Relaxed structures: I4/m Ba2CaWO6(112) on F-43m CdTe(110)

2 cells of Ba2CaWO6(112) on 3 of CdTe(110), with [1-10] along [1-1-2]; the film is strained by −4.6% and −4.6% in the plane and +3.7% along its normal. The learned potential PET-MAD placed the film on the substrate, for up to three pairs of terminations. DFT then relaxed up to 6 Å on each side of the interface, with the rest of the substrate held and the rest of the film rigid, and the same atoms of each slab alone.

The interface (28 Ba, 14 Ca, 30 Cd, 84 O, 30 Te and 14 W atoms), relaxed in r2SCAN+rVV10:
200
Lattice="4.6152 6.5269 0 -9.2304 6.5269 0 0 0 57.6" pbc="T T F"
Te -4.618 5.041 6.961
Te -0.002 5.041 6.961
Te -4.618 11.568 6.961
Cd -2.311 3.733 7.767
Cd 2.304 3.733 7.767
Cd -2.311 10.26 7.767
Cd -4.616 6.459 9.381
Cd -0.001 6.459 9.381
Cd -4.616 12.986 9.381
Te -6.926 8.105 9.509
Te -2.31 8.105 9.509
Te 2.305 8.106 9.509
Cd -2.308 3.264 11.771
Cd 2.308 3.264 11.771
Te -4.615 4.895 11.771
Te 0 4.895 11.771
Cd -2.308 9.79 11.771
Te -4.615 11.422 11.771
Cd 0 0 14.079
Te -2.308 1.632 14.079
Cd -4.615 6.527 14.079
Cd 0 6.527 14.079
Te -6.923 8.159 14.079
Te -2.308 8.159 14.079
Cd -2.308 3.264 16.386
Cd 2.308 3.264 16.386
Te -4.615 4.895 16.386
Te 0 4.895 16.386
Cd -2.308 9.79 16.386
Te -4.615 11.422 16.386
Cd 0 0 18.694
Te -2.308 1.632 18.694
Cd -4.615 6.527 18.694
Cd 0 6.527 18.694
Te -6.923 8.159 18.694
Te -2.308 8.159 18.694
Cd -2.308 3.264 21.002
Cd 2.308 3.263 21.002
Te -4.615 4.895 21.002
Te 0 4.895 21.002
Cd -2.308 9.79 21.002
Te -4.615 11.422 21.002
Cd 0 0 23.309
Te -2.308 1.632 23.309
Cd -4.615 6.527 23.309
Cd 0 6.527 23.309
Te -6.923 8.159 23.309
Te -2.308 8.159 23.309
Te -0.081 4.662 25.384
Cd -6.839 9.903 25.493
Cd -2.112 9.831 25.557
Cd -2.514 3.18 25.709
Te -4.497 11.445 25.652
Te -4.595 5.089 25.766
Cd -0.04 0.371 27.609
Te -1.912 8.034 27.665
Cd 0.089 6 27.775
Cd -4.535 7.191 27.787
Te -7.022 8.553 27.938
Te 2.1 8.105 28.087
O 0.041 4.735 29.545
O 4.506 6.47 29.901
O -4.263 7.379 29.973
O -0.163 9.808 30.047
O -4.505 10.543 30.645
Ca -1.492 5.687 30.733
Ba -0.192 2.515 30.821
Ba 2.009 5.557 30.812
Ca -5.812 8.724 30.856
O -0.047 7.323 31
Ba -2.506 8.822 30.972
W 0.864 8.915 31.231
O -2.508 3.819 31.288
Ba -4.862 5.524 31.284
O -7.188 6.989 31.292
W -3.852 12.154 31.279
O 2.308 7.866 31.979
O -2.566 11.123 32.267
O 2.119 3.376 32.649
O -2.559 6.578 32.712
O -4.868 12.561 32.677
O -0.123 4.903 32.762
O -4.753 8.178 32.824
O 0.026 9.392 32.773
O -0.111 2.434 33.822
O -4.795 5.718 33.94
W 0.927 3.989 34.028
Ba -2.483 4.034 34.133
W -3.703 7.247 34.091
Ca 3.16 7.294 34.079
Ba -0.287 7.15 34.218
Ba -7.153 7.28 34.163
Ca -1.41 10.498 34.16
Ba -4.896 10.431 34.273
O 2.006 5.493 34.389
O -2.591 8.732 34.395
O 1.916 3.069 35.472
O -0.246 4.633 35.494
O -2.699 6.333 35.472
O -4.861 7.896 35.494
O 4.52 6.518 35.826
O 2.068 8.205 35.806
O -0.095 9.781 35.826
O -2.547 11.469 35.806
O -0.189 7.365 36.942
O -4.804 10.629 36.942
Ba -0.242 2.346 37.211
Ba -4.857 5.61 37.211
Ca -1.398 5.608 37.184
Ba 2.06 5.605 37.159
Ca -6.013 8.871 37.184
Ba -2.555 8.869 37.159
W 0.909 8.871 37.184
W -3.706 12.135 37.184
O -2.606 3.848 37.419
O -7.222 7.111 37.419
O 1.915 7.965 38.544
O -2.7 11.229 38.544
O 4.369 6.265 38.566
O -0.247 9.529 38.566
O 2.067 3.311 38.877
O -0.096 4.887 38.898
O -2.548 6.574 38.877
O -4.711 8.15 38.898
O -0.19 2.471 40.014
O -4.805 5.734 40.014
Ba -2.556 3.974 40.23
Ba -7.171 7.238 40.23
W 0.908 3.977 40.256
W -3.707 7.24 40.256
Ba -0.243 7.242 40.282
Ca 3.216 7.24 40.256
Ba -4.858 10.505 40.282
Ca -1.399 10.503 40.256
O 2.008 5.48 40.491
O -2.607 8.743 40.491
O 1.914 3.07 41.616
O -0.247 4.634 41.637
O -2.701 6.334 41.616
O -4.862 7.897 41.637
O 2.066 8.207 41.949
O -2.549 11.47 41.949
O 4.519 6.519 41.969
O -0.096 9.782 41.969
O -0.19 7.367 43.086
O -4.806 10.63 43.086
Ca -1.4 5.609 43.327
Ba 2.059 5.607 43.302
Ca -6.015 8.872 43.327
Ba -2.557 8.87 43.302
W 0.907 8.872 43.328
W -3.708 12.136 43.328
Ba -0.244 2.347 43.354
Ba -4.859 5.611 43.354
O -2.608 3.849 43.562
O -7.223 7.112 43.562
O 4.367 6.266 44.709
O 1.914 7.966 44.687
O -0.248 9.53 44.709
O -2.702 11.23 44.687
O 2.065 3.312 45.021
O -0.097 4.888 45.041
O -2.55 6.575 45.021
O -4.712 8.151 45.041
O -0.201 2.47 46.109
O -4.816 5.733 46.109
Ba -2.522 4.046 46.248
Ba -7.137 7.31 46.248
Ba -0.289 7.189 46.365
Ca 3.252 7.211 46.4
Ba -4.904 10.452 46.365
Ca -1.363 10.474 46.4
W 0.89 3.96 46.455
W -3.726 7.224 46.455
O 1.96 5.499 46.642
O -2.656 8.763 46.642
O 1.946 3.03 47.712
O -2.669 6.293 47.712
O -0.278 4.605 47.831
O -4.893 7.868 47.831
O 1.962 8.389 47.813
O -2.653 11.653 47.813
O 4.312 6.597 48.367
O -0.303 9.861 48.367
O -0.262 7.463 49.348
W 1.03 8.817 49.286
O -4.877 10.726 49.348
W -3.585 12.081 49.286
Ba 1.987 5.58 49.422
Ba -2.628 8.843 49.422
Ba -0.265 2.4 49.67
Ba -4.88 5.664 49.67
Ca -1.584 5.703 49.703
Ca -6.199 8.967 49.703
O -2.874 3.891 49.877
O -7.489 7.155 49.877
O 1.498 3.632 50.645
O -3.117 6.895 50.645
O 1.991 7.945 50.559
O -2.624 11.208 50.559

The strained slab of I4/m Ba2CaWO6(112) alone (28 Ba, 14 Ca, 84 O and 14 W atoms), relaxed in r2SCAN+rVV10:
140
Lattice="4.6152 6.5269 0 -9.2304 6.5269 0 0 0 34.56" pbc="T T F"
O 0.317 4.318 6.919
O -4.294 7.581 6.92
O 4.442 6.54 6.983
O -0.167 9.804 6.981
O -4.534 10.586 7.649
O 0.08 7.322 7.651
Ca -1.219 5.515 7.803
Ca -5.832 8.777 7.803
Ba 2.082 5.553 7.873
Ba -2.531 8.818 7.871
Ba -0.175 2.366 8.125
Ba -4.79 5.628 8.125
O -2.532 3.75 8.203
O -7.147 7.011 8.195
W 0.784 8.924 8.253
W -3.832 12.188 8.252
O 2.114 7.88 9.189
O -2.502 11.145 9.19
O 2.098 3.354 9.707
O -2.516 6.618 9.707
O -0.155 9.351 9.72
O -4.769 12.615 9.72
O -0.133 4.933 9.832
O -4.749 8.196 9.832
O -0.143 2.452 10.897
O -4.758 5.715 10.897
W 0.927 3.995 11.081
W -3.688 7.259 11.081
Ca 3.177 7.271 11.141
Ca -1.438 10.535 11.141
Ba -2.508 4.027 11.163
Ba -7.123 7.291 11.163
Ba -0.275 7.17 11.284
Ba -4.891 10.434 11.283
O 2.019 5.484 11.436
O -2.597 8.748 11.437
O 1.913 3.071 12.497
O -0.249 4.635 12.519
O -2.702 6.335 12.497
O -4.864 7.898 12.519
O 2.065 8.207 12.831
O -2.55 11.471 12.831
O 4.518 6.52 12.851
O -0.097 9.783 12.851
O -0.192 7.368 13.967
O -4.807 10.631 13.967
Ba -0.245 2.348 14.236
Ba -4.86 5.612 14.236
Ca -1.401 5.61 14.209
Ba 2.057 5.608 14.184
Ca -6.016 8.873 14.209
Ba -2.558 8.871 14.184
W 0.906 8.873 14.209
W -3.709 12.137 14.209
O -2.609 3.85 14.444
O -7.224 7.113 14.444
O 4.366 6.267 15.591
O 1.913 7.967 15.569
O -0.249 9.531 15.591
O -2.703 11.231 15.569
O 2.064 3.313 15.902
O -0.098 4.889 15.922
O -2.551 6.576 15.902
O -4.713 8.152 15.922
O -0.192 2.473 17.039
O -4.808 5.736 17.039
Ba -2.559 3.976 17.255
W 0.905 3.979 17.281
Ba -7.174 7.24 17.255
W -3.71 7.242 17.281
Ba -0.246 7.244 17.308
Ca 3.213 7.242 17.281
Ba -4.861 10.507 17.308
Ca -1.402 10.505 17.281
O 2.005 5.482 17.516
O -2.61 8.746 17.516
O 1.912 3.073 18.641
O -2.704 6.336 18.641
O -0.25 4.636 18.662
O -4.865 7.9 18.662
O 4.516 6.521 18.994
O 2.063 8.209 18.974
O -0.099 9.784 18.994
O -2.552 11.472 18.974
O -0.193 7.369 20.111
O -4.808 10.632 20.111
Ba 2.056 5.609 20.327
Ba -2.559 8.872 20.327
Ba -0.246 2.349 20.379
Ba -4.862 5.613 20.379
Ca -1.403 5.611 20.352
Ca -6.018 8.874 20.352
W 0.905 8.874 20.353
W -3.711 12.138 20.353
O -2.611 3.851 20.587
O -7.226 7.114 20.587
O 4.364 6.268 21.734
O 1.911 7.968 21.712
O -0.251 9.532 21.734
O -2.704 11.232 21.712
O 2.063 3.314 22.046
O -2.553 6.577 22.046
O -0.1 4.89 22.066
O -4.715 8.153 22.066
O -0.204 2.472 23.134
O -4.819 5.735 23.134
Ba -2.524 4.048 23.273
Ba -7.14 7.312 23.273
Ba -0.292 7.191 23.39
Ca 3.249 7.213 23.425
Ba -4.907 10.455 23.39
Ca -1.366 10.476 23.425
W 0.887 3.962 23.48
W -3.729 7.226 23.48
O 1.957 5.501 23.667
O -2.658 8.765 23.667
O 1.944 3.032 24.737
O -2.672 6.295 24.737
O 1.959 8.391 24.838
O -2.656 11.655 24.838
O -0.281 4.607 24.856
O -4.896 7.87 24.856
O 4.309 6.599 25.392
O -0.306 9.863 25.392
W 1.027 8.819 26.311
W -3.588 12.083 26.311
Ba 1.985 5.582 26.447
O -0.264 7.465 26.373
Ba -2.631 8.845 26.447
O -4.88 10.728 26.373
Ba -0.268 2.402 26.695
Ba -4.883 5.666 26.695
Ca -1.587 5.705 26.728
Ca -6.202 8.969 26.728
O -2.877 3.894 26.902
O -7.492 7.157 26.902
O 1.988 7.947 27.584
O -2.627 11.21 27.584
O 1.495 3.634 27.67
O -3.12 6.897 27.67

The interface (28 Ba, 14 Ca, 30 Cd, 84 O, 30 Te and 14 W atoms), relaxed in r2SCAN+rVV10:
200
Lattice="4.6152 6.5269 0 -9.2304 6.5269 0 0 0 57.6" pbc="T T F"
Te -4.618 5.041 7.008
Te -0.002 5.041 7.008
Te -4.618 11.568 7.008
Cd -2.311 3.733 7.814
Cd 2.304 3.733 7.814
Cd -2.311 10.26 7.814
Cd -4.616 6.459 9.428
Cd -0.001 6.459 9.428
Cd -4.616 12.986 9.428
Te -6.926 8.105 9.556
Te -2.31 8.105 9.556
Te 2.305 8.106 9.556
Cd -2.308 3.264 11.818
Cd 2.308 3.264 11.818
Te -4.615 4.895 11.818
Te 0 4.895 11.818
Cd -2.308 9.79 11.818
Te -4.615 11.422 11.818
Cd 0 0 14.126
Te -2.308 1.632 14.126
Cd -4.615 6.527 14.126
Cd 0 6.527 14.126
Te -6.923 8.159 14.126
Te -2.308 8.159 14.126
Cd -2.308 3.264 16.433
Cd 2.308 3.264 16.433
Te -4.615 4.895 16.433
Te 0 4.895 16.433
Cd -2.308 9.79 16.433
Te -4.615 11.422 16.433
Cd 0 0 18.741
Te -2.308 1.632 18.741
Cd -4.615 6.527 18.741
Cd 0 6.527 18.741
Te -6.923 8.159 18.741
Te -2.308 8.159 18.741
Cd -2.308 3.264 21.049
Cd 2.308 3.263 21.049
Te -4.615 4.895 21.049
Te 0 4.895 21.049
Cd -2.308 9.79 21.049
Te -4.615 11.422 21.049
Cd 0 0 23.356
Te -2.308 1.632 23.356
Cd -4.615 6.527 23.356
Cd 0 6.527 23.356
Te -6.923 8.159 23.356
Te -2.308 8.159 23.356
Cd 2.515 3.674 25.332
Te -0.235 4.459 25.307
Cd -2.369 9.86 25.642
Te -4.571 4.822 25.674
Te -4.399 11.779 25.818
Cd -2.572 2.836 25.968
Cd -0.46 6.481 27.074
Cd -4.849 6.656 27.761
Te -6.457 8.947 27.761
Cd 0.412 0.958 27.893
Te 2.046 7.297 27.851
Te -2.355 8.195 28.1
O -5.098 5.478 29.61
O -0.42 2.09 29.745
O -2.748 3.782 29.696
O -7.623 6.658 29.683
W -1.565 3.046 30.837
O -0.441 4.567 30.825
O -5.309 7.82 30.838
W -6.287 6.208 30.868
Ca 0.726 6.332 30.932
Ca -3.924 9.46 30.914
Ba -2.837 6.143 31.039
Ba -0.325 9.633 30.958
Ba 1.77 2.912 31.126
Ba 4.156 6.371 31.202
O -2.557 11.077 31.216
O 1.964 8.048 31.254
O -5.061 5.587 32.317
O -7.315 7.019 32.346
O -0.425 2.353 32.401
O -2.565 3.904 32.363
O 1.866 5.313 32.58
O -0.611 7.022 32.56
O -2.843 8.474 32.605
O -5.181 10.334 32.566
O -0.566 9.421 33.693
O 4.075 6.177 33.809
Ba 1.891 7.965 33.946
Ba -2.727 11.166 33.929
Ca 0.709 1.374 34.038
Ca -3.914 4.619 33.996
Ba -0.465 4.612 33.965
W 3.024 4.643 34.011
Ba -5.083 7.847 33.977
W -1.605 7.888 33.987
O 1.983 3.095 34.181
O -2.656 6.351 34.246
O -0.412 7.251 35.342
O -5.027 10.515 35.342
O 2.009 5.505 35.364
O -2.606 8.768 35.364
O -0.588 2.133 35.675
O -2.795 3.647 35.696
O -5.203 5.396 35.675
O -7.41 6.91 35.696
O -0.548 4.54 36.812
O -5.164 7.804 36.812
Ba 1.861 3.007 37.028
Ba -2.755 6.27 37.028
W -1.602 3.004 37.054
W -6.217 6.267 37.054
Ca 0.706 6.267 37.054
Ba 4.166 6.264 37.081
Ca -3.909 9.53 37.054
Ba -0.449 9.527 37.081
O 1.962 7.992 37.289
O -2.653 11.256 37.289
O -0.412 2.357 38.414
O -2.607 3.874 38.436
O -5.028 5.62 38.414
O -7.222 7.137 38.436
O -0.589 7.029 38.747
O -5.204 10.292 38.747
O 1.82 5.279 38.767
O -2.796 8.542 38.767
O 4.066 6.173 39.884
O -0.549 9.436 39.884
Ca 0.705 1.372 40.126
Ca -3.91 4.635 40.126
W 3.012 4.636 40.126
W -1.603 7.899 40.126
Ba 1.86 7.902 40.1
Ba -2.755 11.166 40.1
Ba -0.45 4.632 40.152
Ba -5.065 7.896 40.152
O 1.962 3.098 40.361
O -2.654 6.361 40.361
O 2.007 5.506 41.507
O -0.413 7.253 41.486
O -2.608 8.77 41.507
O -5.028 10.516 41.486
O -0.59 2.134 41.819
O -2.796 3.648 41.839
O -5.205 5.397 41.819
O -7.412 6.911 41.839
O -0.55 4.542 42.956
O -5.165 7.805 42.956
W -1.604 3.005 43.197
Ba 1.859 3.008 43.172
W -6.219 6.268 43.197
Ba -2.756 6.271 43.172
Ca 0.704 6.268 43.197
Ba 4.164 6.265 43.224
Ca -3.911 9.531 43.197
Ba -0.451 9.528 43.224
O 1.961 7.993 43.432
O -2.655 11.257 43.432
O -0.414 2.358 44.557
O -2.609 3.875 44.579
O -5.029 5.621 44.557
O -7.224 7.138 44.579
O 1.818 5.28 44.911
O -0.591 7.03 44.891
O -2.797 8.543 44.911
O -5.206 10.293 44.891
O 4.074 6.185 45.964
O -0.541 9.448 45.964
W 3.026 4.66 46.238
W -1.59 7.924 46.238
Ca 0.709 1.383 46.268
Ca -3.906 4.647 46.268
Ba -0.484 4.589 46.328
Ba -5.099 7.853 46.328
Ba 1.91 7.978 46.27
Ba -2.706 11.242 46.27
O 1.966 3.129 46.519
O -2.649 6.392 46.519
O -0.403 7.318 47.649
O -5.018 10.581 47.649
O 2.061 5.55 47.671
O -2.554 8.813 47.671
O -0.596 2.143 47.94
O -2.767 3.661 47.946
O -5.211 5.407 47.94
O -7.382 6.924 47.946
O -0.506 4.584 49.109
O -5.121 7.848 49.109
Ba 1.763 2.879 49.157
Ba -2.852 6.143 49.157
Ca 0.731 6.312 49.177
Ca -3.884 9.576 49.177
Ba 4.304 6.473 49.315
Ba -0.312 9.737 49.315
W -1.594 3.032 49.534
W -6.209 6.295 49.534
O 1.929 8.005 49.649
O -2.686 11.268 49.649
O -0.316 2.34 50.595
O -2.672 3.998 50.6
O -4.931 5.603 50.595
O -7.287 7.262 50.6

The strained slab of I4/m Ba2CaWO6(112) alone (28 Ba, 14 Ca, 84 O and 14 W atoms), relaxed in r2SCAN+rVV10:
140
Lattice="4.6152 6.5269 0 -9.2304 6.5269 0 0 0 34.56" pbc="T T F"
O -0.52 2.031 6.801
O -2.869 3.672 6.801
O -5.136 5.293 6.801
O -7.483 6.937 6.801
O -0.519 4.537 7.811
O -5.133 7.799 7.811
W -1.606 2.977 7.872
W -6.221 6.241 7.872
Ba 1.737 2.811 8.109
Ba -2.878 6.074 8.11
Ca 0.69 6.226 8.224
Ba 4.262 6.381 8.241
Ca -3.925 9.489 8.224
Ba -0.353 9.644 8.242
O 1.924 7.95 8.295
O -2.693 11.215 8.295
O -0.437 2.336 9.469
O -2.615 3.854 9.47
O -5.053 5.598 9.469
O -7.23 7.119 9.47
O -0.633 6.982 9.739
O -5.249 10.244 9.739
O 1.817 5.218 9.752
O -2.798 8.482 9.752
O 4.063 6.142 10.882
O -0.552 9.406 10.882
Ca 0.704 1.357 11.139
Ca -3.911 4.621 11.139
Ba -0.494 4.556 11.127
Ba -5.109 7.819 11.127
Ba 1.903 7.948 11.065
Ba -2.712 11.212 11.065
W 3.006 4.61 11.172
W -1.609 7.874 11.172
O 1.952 3.086 11.428
O -2.663 6.35 11.426
O 2.012 5.502 12.516
O -0.409 7.249 12.495
O -2.603 8.766 12.516
O -5.024 10.512 12.495
O -0.585 2.13 12.828
O -2.792 3.644 12.848
O -5.2 5.394 12.828
O -7.407 6.907 12.848
O -0.545 4.538 13.965
O -5.161 7.801 13.965
W -1.599 3.001 14.206
Ba 1.864 3.004 14.181
W -6.214 6.264 14.206
Ba -2.752 6.267 14.181
Ca 0.709 6.264 14.206
Ba 4.169 6.261 14.233
Ca -3.906 9.527 14.206
Ba -0.446 9.524 14.233
O 1.965 7.99 14.441
O -2.65 11.253 14.441
O -0.409 2.354 15.566
O -2.604 3.871 15.588
O -5.025 5.617 15.566
O -7.219 7.135 15.588
O 1.823 5.276 15.92
O -0.586 7.026 15.9
O -2.793 8.54 15.92
O -5.201 10.289 15.9
O 4.069 6.17 17.036
O -0.546 9.433 17.036
Ca 0.708 1.369 17.278
Ca -3.907 4.633 17.278
Ba -0.447 4.63 17.305
W 3.015 4.633 17.278
Ba -5.062 7.893 17.305
W -1.6 7.897 17.278
Ba 1.863 7.9 17.253
Ba -2.752 11.163 17.253
O 1.964 3.095 17.513
O -2.651 6.358 17.513
O -0.41 7.25 18.638
O -5.025 10.513 18.638
O 2.01 5.503 18.66
O -2.605 8.767 18.66
O -0.587 2.131 18.971
O -2.793 3.645 18.991
O -5.202 5.395 18.971
O -7.409 6.908 18.991
O -0.547 4.539 20.108
O -5.162 7.802 20.108
W -1.601 3.002 20.35
Ba 1.862 3.005 20.324
W -6.216 6.265 20.35
Ba -2.753 6.269 20.324
Ca 0.707 6.265 20.35
Ca -3.908 9.529 20.35
Ba 4.167 6.262 20.377
Ba -0.448 9.526 20.377
O 1.964 7.991 20.585
O -2.652 11.254 20.585
O -0.411 2.355 21.71
O -2.606 3.872 21.731
O -5.026 5.619 21.71
O -7.221 7.136 21.731
O -0.588 7.027 22.043
O -5.203 10.291 22.043
O 1.821 5.277 22.063
O -2.794 8.541 22.063
O 4.077 6.182 23.116
O -0.538 9.446 23.116
Ca 0.712 1.381 23.421
Ca -3.903 4.644 23.421
W 3.029 4.658 23.391
W -1.587 7.921 23.391
Ba 1.913 7.976 23.423
Ba -2.703 11.239 23.423
Ba -0.481 4.587 23.481
Ba -5.096 7.85 23.481
O 1.969 3.126 23.671
O -2.646 6.389 23.671
O 2.064 5.547 24.823
O -0.4 7.315 24.802
O -2.551 8.81 24.823
O -5.015 10.579 24.802
O -0.593 2.141 25.092
O -2.764 3.658 25.098
O -5.208 5.404 25.092
O -7.379 6.922 25.098
Ba 1.766 2.876 26.309
O -0.503 4.581 26.261
Ba -2.849 6.14 26.309
Ca 0.734 6.31 26.33
O -5.118 7.845 26.261
Ca -3.881 9.573 26.33
Ba 4.307 6.471 26.468
Ba -0.309 9.734 26.468
W -1.591 3.029 26.687
W -6.206 6.292 26.687
O 1.932 8.002 26.802
O -2.683 11.265 26.802
O -0.313 2.337 27.747
O -4.928 5.601 27.747
O -2.669 3.995 27.752
O -7.284 7.259 27.752
